Relaxed structures from a DFT study of cyclo[C(CH2)CHCHCHCH] adsorbed on Ir(211)

They can include metastable forms and reference structures, such as a clean host or a free molecule. Learned potentials proposed many of the starting structures, and made any amorphous part.

A slab (C6H6Ir72), relaxed in rev-vdW-DF2 with the first 36 atoms held:
84
Lattice="10.5678 0 0 -2.1136 10.3543 0 0 0 25" pbc="T T F"
Ir 9.511 0.863 6
Ir 7.397 2.589 6
Ir 5.284 4.314 6
Ir 3.17 6.04 6
Ir 1.057 7.766 6
Ir -1.057 9.492 6
Ir 3.523 0 6.788
Ir 1.409 1.726 6.788
Ir -0.705 3.451 6.788
Ir 7.75 5.177 6.788
Ir 5.636 6.903 6.788
Ir 3.523 8.629 6.788
Ir 5.988 0.863 7.575
Ir 3.875 2.589 7.575
Ir 1.761 4.314 7.575
Ir -0.352 6.04 7.575
Ir 8.102 7.766 7.575
Ir 5.988 9.492 7.575
Ir 0 0 8.363
Ir 8.454 1.726 8.363
Ir 6.341 3.451 8.363
Ir 4.227 5.177 8.363
Ir 2.114 6.903 8.363
Ir 0 8.629 8.363
Ir 2.466 0.863 9.151
Ir 0.352 2.589 9.151
Ir 8.806 4.314 9.151
Ir 6.693 6.04 9.151
Ir 4.579 7.766 9.151
Ir 2.466 9.492 9.151
Ir 7.045 0 9.938
Ir 4.932 1.726 9.938
Ir 2.818 3.451 9.938
Ir 0.705 5.177 9.938
Ir -1.409 6.903 9.938
Ir 7.045 8.629 9.938
Ir 9.494 0.845 10.716
Ir 7.384 2.571 10.715
Ir 5.273 4.301 10.717
Ir 3.156 6.023 10.715
Ir 1.042 7.746 10.716
Ir -1.071 9.475 10.723
Ir 1.39 1.706 11.449
Ir 1.393 10.332 11.449
Ir 9.841 3.433 11.45
Ir 7.719 5.162 11.492
Ir 5.627 6.87 11.492
Ir 3.509 8.603 11.45
Ir 5.998 0.863 12.251
Ir 3.88 2.595 12.251
Ir 1.76 4.324 12.251
Ir -0.368 6.064 12.277
Ir 8.097 7.76 12.29
Ir 6.015 9.48 12.277
Ir 0.008 0.007 13.13
Ir 8.461 1.72 13.146
Ir 6.339 3.429 13.119
Ir 4.205 5.171 13.119
Ir 2.107 6.908 13.146
Ir 0.005 8.638 13.13
Ir 2.457 0.852 13.769
Ir 0.344 2.569 13.774
Ir 8.825 4.271 13.766
Ir 4.533 7.775 13.766
Ir 2.448 9.479 13.774
Ir 6.64 5.976 13.896
Ir 4.868 1.652 14.498
Ir 2.759 3.374 14.498
Ir 0.687 5.081 14.494
Ir 4.841 10.318 14.494
Ir -1.394 6.853 14.557
Ir 6.993 8.633 14.557
C 6.182 5.415 16.005
H 6.535 4.392 16.159
H 5.109 5.556 16.158
C 7.052 6.48 16.344
C 8.517 6.392 16.521
C 6.674 7.897 16.521
C -1.531 7.74 16.571
C 7.89 8.676 16.571
H 8.992 5.506 16.942
H 5.71 8.187 16.942
H -0.551 8.016 16.958
H 7.965 9.692 16.958

A slab (C6H6Ir72), relaxed in rev-vdW-DF2 with the first 36 atoms held:
84
Lattice="10.5678 0 0 -2.1136 10.3543 0 0 0 25" pbc="T T F"
Ir 9.511 0.863 6
Ir 7.397 2.589 6
Ir 5.284 4.314 6
Ir 3.17 6.04 6
Ir 1.057 7.766 6
Ir -1.057 9.492 6
Ir 3.523 0 6.788
Ir 1.409 1.726 6.788
Ir -0.705 3.451 6.788
Ir 7.75 5.177 6.788
Ir 5.636 6.903 6.788
Ir 3.523 8.629 6.788
Ir 5.988 0.863 7.575
Ir 3.875 2.589 7.575
Ir 1.761 4.314 7.575
Ir -0.352 6.04 7.575
Ir 8.102 7.766 7.575
Ir 5.988 9.492 7.575
Ir 0 0 8.363
Ir 8.454 1.726 8.363
Ir 6.341 3.451 8.363
Ir 4.227 5.177 8.363
Ir 2.114 6.903 8.363
Ir 0 8.629 8.363
Ir 2.466 0.863 9.151
Ir 0.352 2.589 9.151
Ir 8.806 4.314 9.151
Ir 6.693 6.04 9.151
Ir 4.579 7.766 9.151
Ir 2.466 9.492 9.151
Ir 7.045 0 9.938
Ir 4.932 1.726 9.938
Ir 2.818 3.451 9.938
Ir 0.705 5.177 9.938
Ir -1.409 6.903 9.938
Ir 7.045 8.629 9.938
Ir 9.498 0.846 10.715
Ir 7.386 2.575 10.717
Ir 5.27 4.298 10.715
Ir 3.156 6.02 10.716
Ir 1.043 7.749 10.722
Ir -1.074 9.473 10.716
Ir 3.507 8.606 11.449
Ir 1.39 10.334 11.449
Ir 1.387 1.708 11.45
Ir 9.833 3.436 11.492
Ir 7.741 5.144 11.492
Ir 5.623 6.878 11.45
Ir 5.994 0.87 12.251
Ir 3.873 2.598 12.251
Ir 1.745 4.338 12.277
Ir -0.357 6.035 12.29
Ir 8.129 7.755 12.277
Ir 5.998 9.492 12.251
Ir 8.453 1.704 13.12
Ir 6.319 3.446 13.12
Ir 4.221 5.183 13.146
Ir 2.119 6.913 13.13
Ir 0.009 8.636 13.13
Ir -2.107 10.349 13.146
Ir 2.458 0.844 13.774
Ir 0.371 2.546 13.767
Ir 6.648 6.05 13.767
Ir 4.562 7.754 13.774
Ir 2.457 9.481 13.769
Ir 8.755 4.252 13.897
Ir 4.873 1.649 14.498
Ir 2.801 3.356 14.494
Ir 6.955 8.593 14.494
Ir 4.869 10.281 14.498
Ir 0.722 5.129 14.557
Ir 9.108 6.91 14.557
C 8.305 3.701 16.011
H 8.657 2.678 16.165
H 7.232 3.842 16.166
C 9.175 4.766 16.351
C 0.071 4.678 16.525
C 8.797 6.183 16.525
C 0.592 6.026 16.567
C -0.554 6.962 16.567
H 0.548 3.793 16.948
H 1.574 6.303 16.948
H 7.836 6.474 16.949
H -0.477 7.98 16.947

A slab (C6H6Ir72), relaxed in rev-vdW-DF2 with the first 36 atoms held:
84
Lattice="10.5678 0 0 -2.1136 10.3543 0 0 0 25" pbc="T T F"
Ir 9.511 0.863 6
Ir 7.397 2.589 6
Ir 5.284 4.314 6
Ir 3.17 6.04 6
Ir 1.057 7.766 6
Ir -1.057 9.492 6
Ir 3.523 0 6.788
Ir 1.409 1.726 6.788
Ir -0.705 3.451 6.788
Ir 7.75 5.177 6.788
Ir 5.636 6.903 6.788
Ir 3.523 8.629 6.788
Ir 5.988 0.863 7.575
Ir 3.875 2.589 7.575
Ir 1.761 4.314 7.575
Ir -0.352 6.04 7.575
Ir 8.102 7.766 7.575
Ir 5.988 9.492 7.575
Ir 0 0 8.363
Ir 8.454 1.726 8.363
Ir 6.341 3.451 8.363
Ir 4.227 5.177 8.363
Ir 2.114 6.903 8.363
Ir 0 8.629 8.363
Ir 2.466 0.863 9.151
Ir 0.352 2.589 9.151
Ir 8.806 4.314 9.151
Ir 6.693 6.04 9.151
Ir 4.579 7.766 9.151
Ir 2.466 9.492 9.151
Ir 7.045 0 9.938
Ir 4.932 1.726 9.938
Ir 2.818 3.451 9.938
Ir 0.705 5.177 9.938
Ir -1.409 6.903 9.938
Ir 7.045 8.629 9.938
Ir 9.499 0.848 10.713
Ir 7.377 2.574 10.711
Ir 5.268 4.297 10.713
Ir 3.16 6.027 10.721
Ir 1.043 7.746 10.713
Ir -1.067 9.469 10.711
Ir 1.384 1.708 11.476
Ir 9.851 3.424 11.476
Ir 7.73 5.156 11.457
Ir 5.618 6.882 11.461
Ir 3.506 8.607 11.461
Ir 1.392 10.331 11.457
Ir 6.004 0.854 12.271
Ir 3.879 2.597 12.254
Ir 1.753 4.304 12.257
Ir -0.345 6.046 12.254
Ir 8.09 7.779 12.271
Ir 5.99 9.493 12.276
Ir 8.437 1.736 13.07
Ir 6.341 3.467 13.147
Ir 4.226 5.175 13.149
Ir 2.111 6.901 13.149
Ir 0.015 8.632 13.147
Ir -2.1 10.339 13.07
Ir 2.462 0.856 13.777
Ir 8.801 4.309 13.777
Ir 6.69 6.042 13.782
Ir 4.559 7.74 13.771
Ir 2.468 9.489 13.782
Ir 0.3 2.525 13.916
Ir 4.86 1.679 14.495
Ir 2.774 3.378 14.503
Ir 0.642 5.119 14.503
Ir 9.128 6.823 14.494
Ir 7.022 0.008 14.576
Ir 7.058 8.608 14.576
C -0.24 1.866 15.986
C 9.423 0.755 16.142
C 7.979 0.847 16.335
C 7.69 9.713 16.335
H 0.759 1.65 16.386
H 9.913 2.801 16.384
H 7.5 1.791 16.597
C 6.501 8.942 16.648
H -1.856 9.433 16.596
C 5.349 9.881 16.648
H 6.502 8.021 17.231
H 4.447 9.697 17.231

A slab (C6H6Ir72), relaxed in rev-vdW-DF2 with the first 36 atoms held:
84
Lattice="10.5678 0 0 -2.1136 10.3543 0 0 0 25" pbc="T T F"
Ir 9.511 0.863 6
Ir 7.397 2.589 6
Ir 5.284 4.314 6
Ir 3.17 6.04 6
Ir 1.057 7.766 6
Ir -1.057 9.492 6
Ir 3.523 0 6.788
Ir 1.409 1.726 6.788
Ir -0.705 3.451 6.788
Ir 7.75 5.177 6.788
Ir 5.636 6.903 6.788
Ir 3.523 8.629 6.788
Ir 5.988 0.863 7.575
Ir 3.875 2.589 7.575
Ir 1.761 4.314 7.575
Ir -0.352 6.04 7.575
Ir 8.102 7.766 7.575
Ir 5.988 9.492 7.575
Ir 0 0 8.363
Ir 8.454 1.726 8.363
Ir 6.341 3.451 8.363
Ir 4.227 5.177 8.363
Ir 2.114 6.903 8.363
Ir 0 8.629 8.363
Ir 2.466 0.863 9.151
Ir 0.352 2.589 9.151
Ir 8.806 4.314 9.151
Ir 6.693 6.04 9.151
Ir 4.579 7.766 9.151
Ir 2.466 9.492 9.151
Ir 7.045 0 9.938
Ir 4.932 1.726 9.938
Ir 2.818 3.451 9.938
Ir 0.705 5.177 9.938
Ir -1.409 6.903 9.938
Ir 7.045 8.629 9.938
Ir 9.497 0.849 10.713
Ir 7.388 2.575 10.712
Ir 5.272 4.302 10.718
Ir 3.152 6.024 10.724
Ir 1.046 7.749 10.72
Ir -1.067 9.477 10.717
Ir 1.403 1.695 11.479
Ir 9.85 3.427 11.45
Ir 7.731 5.154 11.451
Ir 5.615 6.884 11.452
Ir 3.488 8.616 11.485
Ir 1.389 10.327 11.503
Ir 8.109 7.769 12.25
Ir 5.987 9.499 12.248
Ir 5.971 0.865 12.268
Ir 3.876 2.591 12.264
Ir 1.797 4.304 12.293
Ir -0.341 6.038 12.255
Ir 8.436 1.73 13.141
Ir 6.332 3.458 13.139
Ir 4.238 5.174 13.145
Ir 2.116 6.888 13.142
Ir -0.019 8.609 13.108
Ir 8.439 10.353 13.129
Ir 2.42 0.853 13.819
Ir 0.292 2.595 13.757
Ir 8.782 4.301 13.772
Ir 6.684 6.03 13.771
Ir 4.581 7.745 13.779
Ir 2.473 9.451 13.882
Ir 4.992 1.731 14.517
Ir 0.617 5.125 14.503
Ir 9.101 6.825 14.5
Ir 7.002 8.555 14.5
Ir 4.957 10.267 14.496
Ir 2.719 3.391 14.585
C 2.272 0.796 15.978
C 1.954 9.281 15.984
H 1.155 8.533 16.062
H 1.425 0.152 16.231
C 3.638 0.298 16.181
C 2.274 2.246 16.373
H 2.858 9 16.536
C 4.492 1.425 16.551
C 3.638 2.615 16.655
H 1.42 2.696 16.882
H 5.398 1.299 17.15
H 3.948 3.515 17.184

A slab (C6H6Ir72), relaxed in rev-vdW-DF2 with the first 36 atoms held:
84
Lattice="10.5678 0 0 -2.1136 10.3543 0 0 0 25" pbc="T T F"
Ir 9.511 0.863 6
Ir 7.397 2.589 6
Ir 5.284 4.314 6
Ir 3.17 6.04 6
Ir 1.057 7.766 6
Ir -1.057 9.492 6
Ir 3.523 0 6.788
Ir 1.409 1.726 6.788
Ir -0.705 3.451 6.788
Ir 7.75 5.177 6.788
Ir 5.636 6.903 6.788
Ir 3.523 8.629 6.788
Ir 5.988 0.863 7.575
Ir 3.875 2.589 7.575
Ir 1.761 4.314 7.575
Ir -0.352 6.04 7.575
Ir 8.102 7.766 7.575
Ir 5.988 9.492 7.575
Ir 0 0 8.363
Ir 8.454 1.726 8.363
Ir 6.341 3.451 8.363
Ir 4.227 5.177 8.363
Ir 2.114 6.903 8.363
Ir 0 8.629 8.363
Ir 2.466 0.863 9.151
Ir 0.352 2.589 9.151
Ir 8.806 4.314 9.151
Ir 6.693 6.04 9.151
Ir 4.579 7.766 9.151
Ir 2.466 9.492 9.151
Ir 7.045 0 9.938
Ir 4.932 1.726 9.938
Ir 2.818 3.451 9.938
Ir 0.705 5.177 9.938
Ir -1.409 6.903 9.938
Ir 7.045 8.629 9.938
Ir 9.498 0.841 10.712
Ir 7.379 2.575 10.714
Ir 5.265 4.296 10.72
Ir 3.156 6.018 10.717
Ir 1.039 7.747 10.717
Ir -1.071 9.47 10.72
Ir 1.394 1.696 11.463
Ir 9.849 3.432 11.457
Ir 7.728 5.163 11.458
Ir 5.62 6.882 11.452
Ir 3.503 8.607 11.454
Ir 1.392 10.336 11.455
Ir 5.992 0.869 12.262
Ir 3.908 2.57 12.305
Ir 1.78 4.312 12.258
Ir -0.353 6.057 12.254
Ir 8.096 7.791 12.277
Ir 5.99 9.5 12.273
Ir 8.475 1.746 13.082
Ir 6.349 3.464 13.126
Ir 4.229 5.168 13.148
Ir 2.119 6.902 13.147
Ir 8.451 10.352 13.144
Ir -0.009 8.63 13.151
Ir 2.415 9.46 13.74
Ir 2.452 0.852 13.788
Ir 0.347 2.587 13.779
Ir 8.804 4.31 13.773
Ir 6.691 6.041 13.791
Ir 4.573 7.718 13.753
Ir 2.747 3.396 14.512
Ir 0.649 5.111 14.5
Ir 9.117 6.827 14.509
Ir 4.885 10.295 14.519
Ir 4.923 1.676 14.611
Ir 6.96 8.566 14.602
H 8.432 2.006 16.071
C 7.541 1.392 16.191
C 6.18 1.955 16.389
C 5.306 0.828 16.619
C 6.647 9.441 16.562
C 4.054 9.965 16.558
C 5.458 10.342 16.561
H 6.028 2.964 16.774
H 3.694 8.964 16.792
H 7.574 9.982 16.799
H 4.391 0.855 17.211
H 6.517 8.571 17.222
